Relaxed crystal structures

Ba6N3ClF2 (P-3m1), relaxed in r2SCAN+rVV10:
{"group": "P-3m1", "cell": {"a": 4.009, "c": 20.704}, "sites": [["Ba", "2c", 0, 0, 0.2424], ["Ba", "2d", "1/3", "2/3", 0.0721], ["Ba", "2d", "1/3", "2/3", 0.6135], ["N", "1a", 0, 0, 0], ["N", "2d", "1/3", "2/3", 0.3145], ["Cl", "1b", 0, 0, 0.5], ["F", "2d", "1/3", "2/3", 0.8427]]}

Ba3H2I3F (P4/nmm), relaxed in r2SCAN+rVV10:
{"group": "P4/nmm", "origin": 2, "cell": {"a": 4.694, "c": 23.247}, "sites": [["F", "2a", 0.75, 0.25, 0], ["H", "4f", 0.75, 0.25, 0.3339], ["Ba", "2c", 0.25, 0.25, 0.0565], ["Ba", "2c", 0.25, 0.25, 0.3914], ["Ba", "2c", 0.25, 0.25, 0.7237], ["I", "2c", 0.25, 0.25, 0.2201], ["I", "2c", 0.25, 0.25, 0.5527], ["I", "2c", 0.25, 0.25, 0.8842]]}

Ba3H2I4 (P21/m), relaxed in r2SCAN+rVV10:
{"group": "P2_1/m", "cell": {"a": 18.993, "b": 4.724, "c": 7.263, "beta": 101.27}, "sites": [["Ba", "2e", 0.062, 0.25, 0.8512], ["Ba", "2e", 0.1935, 0.75, 0.2531], ["Ba", "2e", 0.3703, 0.25, 0.9035], ["H", "2e", 0.0638, 0.75, 0.0193], ["H", "2e", 0.1735, 0.25, 0.0882], ["I", "2e", 0.0698, 0.25, 0.3826], ["I", "2e", 0.2269, 0.75, 0.7801], ["I", "2e", 0.331, 0.25, 0.3715], ["I", "2e", 0.4721, 0.75, 0.7524]]}

Ba3H2Cl4 (P21/m), relaxed in r2SCAN+rVV10:
{"group": "P2_1/m", "cell": {"a": 15.597, "b": 4.552, "c": 6.897, "beta": 98.78}, "sites": [["Ba", "2e", 0.073, 0.25, 0.8225], ["Ba", "2e", 0.212, 0.75, 0.284], ["Ba", "2e", 0.3628, 0.25, 0.887], ["H", "2e", 0.0706, 0.75, 0.0252], ["H", "2e", 0.2165, 0.25, 0.0605], ["Cl", "2e", 0.0708, 0.25, 0.3652], ["Cl", "2e", 0.2175, 0.75, 0.7483], ["Cl", "2e", 0.3367, 0.25, 0.434], ["Cl", "2e", 0.4734, 0.75, 0.7973]]}

Ba(SeH)I (Pnma), relaxed in r2SCAN+rVV10:
{"group": "Pnma", "cell": {"a": 8.934, "b": 4.941, "c": 10.612}, "sites": [["Ba", "4c", 0.7677, 0.25, 0.1417], ["Se", "4c", 0.1414, 0.25, 0.0445], ["H", "4c", 0.2986, 0.25, 0.0853], ["I", "4c", 0.5279, 0.25, 0.8345]]}

Ba(SeH)I (P212121), relaxed in r2SCAN+rVV10:
{"group": "P2_12_12_1", "cell": {"a": 8.872, "b": 4.975, "c": 10.464}, "sites": [["Ba", "4a", 0.7647, 0.2728, 0.3889], ["Se", "4a", 0.1265, 0.257, 0.3049], ["H", "4a", 0.2353, 0.4617, 0.3508], ["I", "4a", 0.5284, 0.2623, 0.0874]]}

Ba5H2O2I4 (Cmcm), relaxed in r2SCAN+rVV10:
{"group": "Cmcm", "cell": {"a": 17.213, "b": 14.514, "c": 6.395}, "sites": [["Ba", "4c", 0, 0.0963, 0.25], ["Ba", "8g", 0.2, 0.9161, 0.25], ["Ba", "8g", 0.3639, 0.0933, 0.25], ["H", "8e", 0.0923, 0, 0], ["O", "8e", 0.2886, 0, 0], ["I", "4c", 0, 0.7971, 0.25], ["I", "8g", 0.1795, 0.2152, 0.25], ["I", "4c", 0, 0.4068, 0.25]]}

Ba2NHI2 (P21/c), relaxed in r2SCAN+rVV10:
{"group": "P2_1/a", "cell": {"a": 7.914, "b": 13.694, "c": 7.018, "beta": 90.88}, "sites": [["Ba", "4e", 0.1947, 0.0985, -0.0012], ["Ba", "4e", 0.8214, 0.0898, 0.5296], ["I", "4e", 0.146, 0.3532, 0.0078], ["I", "4e", 0.8604, 0.3497, 0.5046], ["N", "4e", 0.9953, 0.0073, 0.2462], ["H", "4e", 0.9186, 0.0576, 0.1776]]}

Ba5H2S2I4 (Cmcm), relaxed in r2SCAN:
{"group": "Cmcm", "cell": {"a": 17.892, "b": 15.288, "c": 6.976}, "sites": [["Ba", "4c", 0, 0.0936, 0.25], ["Ba", "8g", 0.184, 0.9036, 0.25], ["Ba", "8g", 0.3743, 0.1043, 0.25], ["H", "8e", 0.0845, 0, 0], ["S", "8e", 0.2844, 0, 0], ["I", "4c", 0, 0.7985, 0.25], ["I", "8g", 0.1772, 0.219, 0.25], ["I", "4c", 0, 0.421, 0.25]]}

Ba5H2O2I4 (Ama2), relaxed in r2SCAN+rVV10:
{"group": "Ama2", "cell": {"a": 6.348, "b": 14.835, "c": 17.149}, "sites": [["Ba", "4b", 0.25, 0.0936, 0.636], ["Ba", "4b", 0.25, 0.9166, 0.7987], ["Ba", "4b", 0.25, 0.0859, 0.0034], ["Ba", "4b", 0.25, 0.9155, 0.1704], ["Ba", "4b", 0.25, 0.1099, 0.3638], ["O", "4a", 0, 0, 0.7081], ["H", "4a", 0, 0, 0.8992], ["O", "4a", 0, 0, 0.0897], ["H", "4a", 0, 0, 0.2881], ["I", "4b", 0.25, 0.7864, -0.006], ["I", "4b", 0.25, 0.2208, 0.1771], ["I", "4b", 0.25, 0.2236, 0.8174], ["I", "4b", 0.25, 0.4167, 0.9856]]}

Ba5H2O2I4 (P-4), relaxed in r2SCAN+rVV10:
{"group": "P-4", "cell": {"a": 10.414, "c": 7.741}, "sites": [["Ba", "4h", 0.1189, 0.1973, 0.1612], ["Ba", "4h", 0.2721, 0.6192, 0.1869], ["Ba", "2g", 0, 0.5, 0.8638], ["O", "4h", 0.2949, 0.0842, -0.0373], ["H", "4h", 0.4029, 0.7922, -0.0163], ["I", "4h", 0.0825, 0.2261, 0.6207], ["I", "4h", 0.3065, 0.5878, 0.6712]]}
